Relaxed structures: I41/a BaWO4(101) on P63/m Si3N4(11-20)

2 cells of BaWO4(101) on 2 of Si3N4(11-20), with [010] along [0001]; the film is strained by +3.5% and −4.3% in the plane and +0.3% along its normal. The learned potential PET-MAD placed the film on the substrate, for up to three pairs of terminations. DFT then relaxed up to 6 Å on each side of the interface, with the rest of the substrate held and the rest of the film rigid, and the same atoms of each slab alone.

The interface (16 Ba, 80 N, 64 O, 60 Si and 16 W atoms), relaxed in r2SCAN+rVV10:
236
Lattice="5.8054 0 0 0 13.1585 0 0 0 53.76" pbc="T T F"
N 2.174 0.31 6.888
N 5.076 0.31 6.888
Si 0.723 1.399 6.88
Si 3.625 1.399 6.88
Si 2.177 12.026 7.707
Si 5.08 12.026 7.707
N 0.725 11.304 8.092
N 3.628 11.304 8.092
N 0.723 2.19 8.387
N 3.626 2.19 8.387
Si 2.175 2.754 9.222
Si 5.078 2.754 9.222
N 2.178 4.4 9.441
N 5.081 4.4 9.441
N 0.726 8.762 9.401
N 3.628 8.762 9.401
Si 0.726 10.371 9.715
Si 3.628 10.371 9.715
N 2.176 11.067 10.392
N 5.079 11.067 10.392
Si 0.725 7.73 10.75
Si 3.628 7.73 10.75
N 2.176 1.888 10.751
N 5.079 1.888 10.751
N 2.176 6.799 10.862
N 5.078 6.799 10.862
Si 2.176 5.08 10.989
Si 5.079 5.08 10.989
Si 0.725 1.514 11.608
Si 3.628 1.514 11.608
N 0.725 12.953 11.832
N 3.628 12.953 11.832
N 0.725 4.628 11.859
N 3.627 4.628 11.859
Si 2.177 12.023 11.852
Si 5.079 12.023 11.852
N 0.725 8.768 12.196
N 3.628 8.768 12.196
Si 2.177 9.241 12.986
Si 5.08 9.241 12.986
N 0.726 2.193 13.203
N 3.628 2.193 13.203
N 2.177 10.965 13.203
N 5.08 10.965 13.203
Si 0.726 3.907 13.418
Si 3.628 3.907 13.418
N 2.177 4.407 14.225
N 5.08 4.407 14.225
N 2.177 0.201 14.609
N 5.08 0.201 14.609
Si 0.726 1.149 14.58
Si 3.628 1.149 14.58
N 2.177 8.551 14.573
N 5.08 8.551 14.573
Si 2.177 11.636 14.796
Si 5.08 11.636 14.796
Si 0.726 8.101 15.409
Si 3.628 8.101 15.409
Si 2.177 5.43 15.624
Si 5.08 5.43 15.624
N 0.726 6.378 15.596
N 3.628 6.378 15.596
N 0.726 11.187 15.631
N 3.628 11.187 15.631
N 0.726 2.172 15.979
N 3.628 2.172 15.979
Si 2.177 2.672 16.787
Si 5.08 2.672 16.787
N 2.177 4.386 17.002
N 5.08 4.386 17.002
N 0.726 8.772 17.002
N 3.628 8.772 17.002
Si 0.726 10.487 17.217
Si 3.628 10.487 17.217
N 2.177 10.986 18.024
N 5.08 10.986 18.024
N 2.177 1.972 18.372
N 5.08 1.972 18.372
N 2.177 6.78 18.408
N 5.08 6.78 18.408
Si 0.726 7.729 18.379
Si 3.628 7.729 18.379
Si 2.177 5.057 18.594
Si 5.08 5.057 18.594
Si 0.726 1.522 19.208
Si 3.628 1.522 19.208
N 0.726 4.608 19.43
N 3.628 4.608 19.43
Si 2.177 12.009 19.423
Si 5.08 12.009 19.423
N 0.726 12.958 19.394
N 3.628 12.958 19.394
N 0.726 8.752 19.778
N 3.628 8.752 19.778
Si 2.177 9.251 20.585
Si 5.08 9.251 20.585
N 0.722 2.16 20.849
N 3.623 2.159 20.8
N 2.174 10.982 20.813
N 5.085 10.981 20.807
Si 0.722 3.885 20.982
Si 3.625 3.874 20.984
N 2.169 4.338 21.776
N 5.081 4.338 21.775
Si 0.715 1.136 22.238
Si 3.618 1.171 22.208
N 2.175 8.623 22.186
N 5.083 8.623 22.182
N 2.168 0.208 22.308
N 5.069 0.21 22.303
Si 2.165 11.618 22.416
Si 5.088 11.622 22.405
N 3.625 6.398 22.909
N 0.717 6.394 22.996
Si 0.724 8.11 23.006
Si 3.631 8.1 22.996
Si 2.183 5.482 23.08
Si 5.062 5.471 23.085
N 3.635 11.209 23.249
N 0.717 11.179 23.292
N 3.609 2.289 23.54
N 0.702 2.103 23.836
Si 2.248 3.017 24.328
Si 4.961 2.997 24.353
N 2.172 4.628 24.522
N 5.059 4.61 24.526
N 0.725 8.578 24.643
N 3.657 8.625 24.614
Si 3.648 10.288 24.688
Si 0.726 10.233 24.776
Si 0.716 1.497 25.616
N 2.208 10.726 25.596
N 5.069 10.749 25.686
N 2.186 2.267 25.932
N 5.02 2.208 25.961
Ba 0.698 6.031 26.122
N 0.763 13.045 26.089
N 3.616 13.054 26.271
Si 2.19 12.161 26.469
Si 5.093 12.246 26.482
Si 3.575 1.594 26.627
Ba 3.514 8.759 27.361
O 2.85 6.391 28.036
O 5.159 4.619 28.143
O 2.088 11.616 28.053
O 5.301 12.152 28.131
O 3.363 1.574 28.26
O 5.58 7.446 28.615
W 3.791 5.227 29.036
W 0.65 11.166 29.206
O 5.082 9.942 29.328
O 2.706 3.867 29.456
O 1.718 9.494 29.628
W 3.515 1.733 30.108
W 0.418 8.157 30.103
O 4.993 2.597 30.409
O 3.953 0.096 30.642
O 4.398 5.859 30.615
O 0.885 11.977 30.729
O 1.507 6.954 30.808
O 2.169 2.044 31.257
Ba 0.746 4.351 31.438
O 5.102 8.552 31.433
Ba 3.539 10.843 31.559
Ba 0.557 0.496 32.82
Ba 3.459 7.076 32.82
O 4.788 2.677 33.013
O 1.885 9.256 33.013
O 2.693 4.593 33.347
O 5.596 11.172 33.347
O 5.616 5.625 33.796
O 2.713 12.204 33.796
W 3.487 3.206 34.122
W 0.584 9.785 34.122
O 2.159 2.042 34.386
O 5.062 8.621 34.386
O 4.773 0.606 35.112
O 1.87 7.185 35.112
W 0.541 6.023 35.379
W 3.443 12.602 35.379
O 4.214 3.596 35.709
O 1.311 10.175 35.709
O 1.328 4.639 36.163
O 4.231 11.218 36.163
O 5.048 6.556 36.488
O 2.146 13.136 36.488
Ba 0.568 2.153 36.678
Ba 3.471 8.732 36.678
Ba 3.459 4.888 37.956
Ba 0.557 11.467 37.956
O 4.788 0.489 38.15
O 1.885 7.068 38.15
O 2.693 2.405 38.483
O 5.596 8.984 38.483
O 5.616 3.437 38.932
O 2.713 10.017 38.932
W 3.487 1.018 39.258
W 0.584 7.597 39.258
O 5.062 6.433 39.522
O 2.159 13.012 39.522
O 1.87 4.997 40.248
O 4.773 11.576 40.248
W 0.541 3.835 40.516
W 3.443 10.415 40.516
O 4.214 1.408 40.845
O 1.311 7.987 40.845
O 1.328 2.451 41.3
O 4.231 9.03 41.3
O 5.048 4.369 41.624
O 2.146 10.948 41.624
Ba 3.471 6.544 41.814
Ba 0.568 13.124 41.814
Ba 3.446 2.679 43.083
Ba 0.543 9.258 43.083
O 1.844 4.855 43.286
O 4.747 11.434 43.286
O 2.654 0.244 43.657
O 5.557 6.823 43.657
O 5.533 1.232 44.145
O 2.63 7.811 44.145
W 0.546 5.404 44.389
W 3.449 11.983 44.389
O 5.041 4.201 44.637
O 2.138 10.78 44.637
O 1.898 2.755 45.429
O 4.8 9.334 45.429
W 0.526 1.62 45.706
W 3.429 8.199 45.706
O 1.268 5.717 45.967
O 4.171 12.296 45.967
O 1.201 0.168 46.457
O 4.104 6.747 46.457
Ba 3.474 4.322 46.755
Ba 0.572 10.901 46.755
O 5.216 2.353 46.87
O 2.313 8.932 46.87

The strained slab of I41/a BaWO4(101) alone (16 Ba, 64 O and 16 W atoms), relaxed in r2SCAN+rVV10:
96
Lattice="5.8054 0 0 0 13.1585 0 0 0 33.6" pbc="T T F"
O 4.557 4.749 7.25
O 1.654 11.328 7.25
Ba 0.508 2.791 7.396
Ba 3.411 9.37 7.396
O 5.682 0.365 7.675
O 2.78 6.944 7.675
O 2.719 1.392 8.156
O 5.622 7.971 8.156
W 3.452 5.488 8.424
W 0.549 12.067 8.424
O 2.077 4.362 8.707
O 4.98 10.942 8.707
O 4.743 2.922 9.495
O 1.84 9.501 9.495
W 3.434 1.713 9.736
W 0.532 8.293 9.736
O 4.254 5.881 9.979
O 1.351 12.46 9.979
O 4.227 0.288 10.463
O 1.324 6.867 10.463
O 2.135 2.267 10.835
O 5.037 8.846 10.835
Ba 0.537 4.436 11.05
Ba 3.44 11.015 11.05
Ba 0.507 0.573 12.303
Ba 3.41 7.152 12.303
O 4.738 2.753 12.496
O 1.835 9.333 12.496
O 2.644 4.669 12.83
O 5.547 11.248 12.83
O 5.566 5.702 13.279
O 2.663 12.281 13.279
W 3.438 3.282 13.605
W 0.535 9.861 13.605
O 2.11 2.118 13.869
O 5.013 8.697 13.869
O 4.723 0.682 14.595
O 1.821 7.261 14.595
W 0.491 6.1 14.863
W 3.394 12.679 14.863
O 4.165 3.672 15.192
O 1.262 10.251 15.192
O 1.279 4.715 15.647
O 4.181 11.294 15.647
O 2.096 0.054 15.971
O 4.999 6.633 15.971
Ba 0.518 2.229 16.161
Ba 3.421 8.809 16.161
Ba 3.41 4.964 17.44
Ba 0.507 11.543 17.44
O 4.738 0.566 17.633
O 1.835 7.145 17.633
O 2.644 2.481 17.967
O 5.547 9.06 17.967
O 5.566 3.514 18.416
O 2.663 10.093 18.416
W 3.438 1.094 18.741
W 0.535 7.674 18.741
O 5.013 6.509 19.006
O 2.11 13.089 19.006
O 1.821 5.074 19.732
O 4.723 11.653 19.732
W 0.491 3.912 19.999
W 3.394 10.491 19.999
O 4.165 1.484 20.328
O 1.262 8.063 20.328
O 1.279 2.527 20.783
O 4.181 9.107 20.783
O 4.999 4.445 21.108
O 2.096 11.024 21.108
Ba 0.518 0.041 21.297
Ba 3.421 6.621 21.297
Ba 3.396 2.755 22.566
Ba 0.493 9.334 22.566
O 1.795 4.932 22.769
O 4.697 11.511 22.769
O 2.604 0.32 23.14
O 5.507 6.899 23.14
O 5.483 1.308 23.628
O 2.581 7.887 23.628
W 0.497 5.481 23.873
W 3.4 12.06 23.873
O 4.991 4.277 24.12
O 2.088 10.857 24.12
O 1.848 2.831 24.912
O 4.751 9.41 24.912
W 0.477 1.696 25.189
W 3.38 8.276 25.189
O 1.219 5.793 25.451
O 4.122 12.372 25.451
O 1.152 0.244 25.94
O 4.054 6.824 25.94
Ba 3.425 4.398 26.238
Ba 0.522 10.977 26.238
O 5.167 2.429 26.354
O 2.264 9.008 26.354

The interface (16 Ba, 80 N, 64 O, 60 Si and 16 W atoms), relaxed in r2SCAN+rVV10:
236
Lattice="5.8054 0 0 0 13.1585 0 0 0 53.76" pbc="T T F"
N 2.175 8.691 6.544
N 5.078 8.691 6.544
Si 0.724 8.297 7.122
Si 3.627 8.297 7.122
N 0.724 6.361 7.408
N 3.627 6.361 7.408
N 0.724 2.195 7.846
N 3.627 2.195 7.846
Si 2.176 5.62 7.823
Si 5.078 5.62 7.823
Si 2.176 2.518 8.52
Si 5.078 2.518 8.52
N 2.175 4.357 8.882
N 5.078 4.357 8.882
N 0.725 8.643 8.966
N 3.627 8.643 8.966
Si 0.727 10.052 9.819
Si 3.63 10.052 9.819
N 2.178 10.934 10.019
N 5.081 10.934 10.019
N 2.176 2.006 10.276
N 5.079 2.006 10.276
Si 0.727 7.56 10.261
Si 3.63 7.56 10.261
N 2.179 6.654 10.386
N 5.081 6.654 10.386
Si 2.177 4.881 10.487
Si 5.079 4.881 10.487
Si 0.725 1.583 11.071
Si 3.627 1.583 11.071
N 0.725 4.542 11.333
N 3.628 4.542 11.333
N 0.724 12.981 11.297
N 3.627 12.981 11.297
Si 2.176 12.086 11.366
Si 5.079 12.086 11.366
N 0.727 8.869 11.55
N 3.63 8.869 11.55
Si 2.178 9.284 12.51
Si 5.081 9.284 12.51
N 0.726 2.193 12.705
N 3.628 2.193 12.705
N 2.177 10.965 12.705
N 5.08 10.965 12.705
Si 0.726 3.907 12.92
Si 3.628 3.907 12.92
N 2.177 4.407 13.727
N 5.08 4.407 13.727
N 2.177 0.201 14.111
N 5.08 0.201 14.111
Si 0.726 1.149 14.082
Si 3.628 1.149 14.082
N 2.177 8.551 14.075
N 5.08 8.551 14.075
Si 2.177 11.636 14.297
Si 5.08 11.636 14.297
Si 0.726 8.101 14.911
Si 3.628 8.101 14.911
Si 2.177 5.43 15.126
Si 5.08 5.43 15.126
N 0.726 6.378 15.097
N 3.628 6.378 15.097
N 0.726 11.187 15.133
N 3.628 11.187 15.133
N 0.726 2.172 15.481
N 3.628 2.172 15.481
Si 2.177 2.672 16.288
Si 5.08 2.672 16.288
N 2.177 4.386 16.503
N 5.08 4.386 16.503
N 0.726 8.772 16.503
N 3.628 8.772 16.503
Si 0.726 10.487 16.718
Si 3.628 10.487 16.718
N 2.177 10.986 17.525
N 5.08 10.986 17.525
N 2.177 1.972 17.873
N 5.08 1.972 17.873
N 2.177 6.78 17.909
N 5.08 6.78 17.909
Si 0.726 7.729 17.88
Si 3.628 7.729 17.88
Si 2.177 5.057 18.095
Si 5.08 5.057 18.095
Si 0.726 1.522 18.709
Si 3.628 1.522 18.709
N 0.726 4.608 18.931
N 3.628 4.608 18.931
Si 2.177 12.009 18.925
Si 5.08 12.009 18.925
N 0.726 12.958 18.896
N 3.628 12.958 18.896
N 0.726 8.752 19.279
N 3.628 8.752 19.279
Si 2.177 9.251 20.087
Si 5.08 9.251 20.087
N 0.725 2.167 20.293
N 3.629 2.17 20.293
N 2.174 10.964 20.28
N 5.084 10.965 20.281
Si 0.722 3.855 20.491
Si 3.632 3.859 20.493
N 2.174 4.27 21.429
N 5.083 4.267 21.446
Si 0.726 1.048 21.639
Si 3.628 1.048 21.636
N 2.177 0.157 21.683
N 5.079 0.158 21.685
N 2.186 8.661 21.693
N 5.07 8.665 21.693
Si 2.173 11.556 21.932
Si 5.085 11.556 21.933
N 3.63 6.52 22.514
Si 0.724 8.328 22.535
N 0.725 6.534 22.585
Si 3.629 8.292 22.6
Si 2.185 5.646 22.698
N 3.628 11.143 22.72
N 0.727 11.161 22.749
Si 5.07 5.642 22.757
N 0.726 2.218 22.959
N 3.625 2.214 22.956
Si 2.177 3.11 23.131
Si 5.077 3.109 23.135
N 2.196 4.525 23.955
N 5.052 4.499 23.994
N 0.724 8.838 24.146
N 3.636 8.799 24.206
Si 3.631 10.59 24.45
Si 0.727 10.654 24.532
Si 0.731 7.49 25.121
N 2.203 11.019 25.197
N 5.057 11.047 25.189
N 5.08 6.731 25.4
N 2.193 6.777 25.477
Si 3.66 7.751 25.596
Si 2.2 4.97 25.702
Si 5.052 4.947 25.785
N 0.74 4.457 26.276
N 3.6 4.526 26.433
O 3.786 8.424 27.074
Ba 3.638 11.361 27.631
O 1.837 13.148 28.172
O 5.549 6.457 28.325
Ba 1.42 4.317 28.737
W 4.402 7.611 28.899
O 5.418 9.416 28.873
O 2.876 6.772 29.114
O 0.183 2.099 29.208
O 3.307 2.613 29.254
W 0.757 0.454 29.483
O 5.113 12.542 29.515
O 1.846 10.801 29.955
O 5.212 4.46 30.511
W 0.616 9.644 30.471
O 4.882 7.816 30.676
W 3.989 3.173 30.758
O 1.557 0.474 31.091
O 1.661 8.439 31.273
O 2.548 3.921 31.551
O 5.43 10.396 31.728
O 4.534 1.794 31.761
Ba 0.912 6.029 31.945
Ba 3.763 12.476 31.878
Ba 0.905 2.098 33.188
Ba 3.807 8.677 33.188
O 5.136 4.279 33.381
O 2.233 10.858 33.381
O 3.042 6.194 33.715
O 0.139 12.773 33.715
O 3.061 0.648 34.164
O 0.158 7.227 34.164
W 3.835 4.807 34.489
W 0.932 11.387 34.489
O 2.507 3.643 34.754
O 5.41 10.223 34.754
O 5.121 2.207 35.48
O 2.218 8.787 35.48
W 3.792 1.046 35.747
W 0.889 7.625 35.747
O 4.562 5.197 36.076
O 1.659 11.776 36.076
O 1.676 6.24 36.531
O 4.579 12.82 36.531
O 2.494 1.579 36.856
O 5.396 8.158 36.856
Ba 0.916 3.754 37.045
Ba 3.819 10.334 37.045
Ba 3.807 6.489 38.324
Ba 0.905 13.069 38.324
O 5.136 2.091 38.517
O 2.233 8.67 38.517
O 3.042 4.006 38.851
O 0.139 10.585 38.851
O 0.158 5.039 39.3
O 3.061 11.618 39.3
W 3.835 2.619 39.626
W 0.932 9.199 39.626
O 2.507 1.455 39.89
O 5.41 8.035 39.89
O 5.121 0.019 40.616
O 2.218 6.599 40.616
W 0.889 5.437 40.884
W 3.792 12.016 40.884
O 4.562 3.009 41.213
O 1.659 9.589 41.213
O 1.676 4.053 41.668
O 4.579 10.632 41.668
O 5.396 5.97 41.992
O 2.494 12.55 41.992
Ba 0.916 1.567 42.182
Ba 3.819 8.146 42.182
Ba 3.794 4.28 43.45
Ba 0.891 10.859 43.45
O 2.192 6.457 43.654
O 5.095 13.036 43.654
O 3.002 1.845 44.024
O 0.099 8.425 44.024
O 0.076 2.833 44.513
O 2.978 9.412 44.513
W 3.797 0.426 44.757
W 0.895 7.006 44.757
O 5.389 5.803 45.005
O 2.486 12.382 45.005
O 2.246 4.356 45.796
O 5.149 10.935 45.796
W 0.875 3.222 46.073
W 3.777 9.801 46.073
O 4.519 0.739 46.335
O 1.616 7.318 46.335
O 1.549 1.77 46.825
O 4.452 8.349 46.825
Ba 3.822 5.923 47.122
Ba 0.92 12.503 47.122
O 5.564 3.954 47.238
O 2.662 10.533 47.238
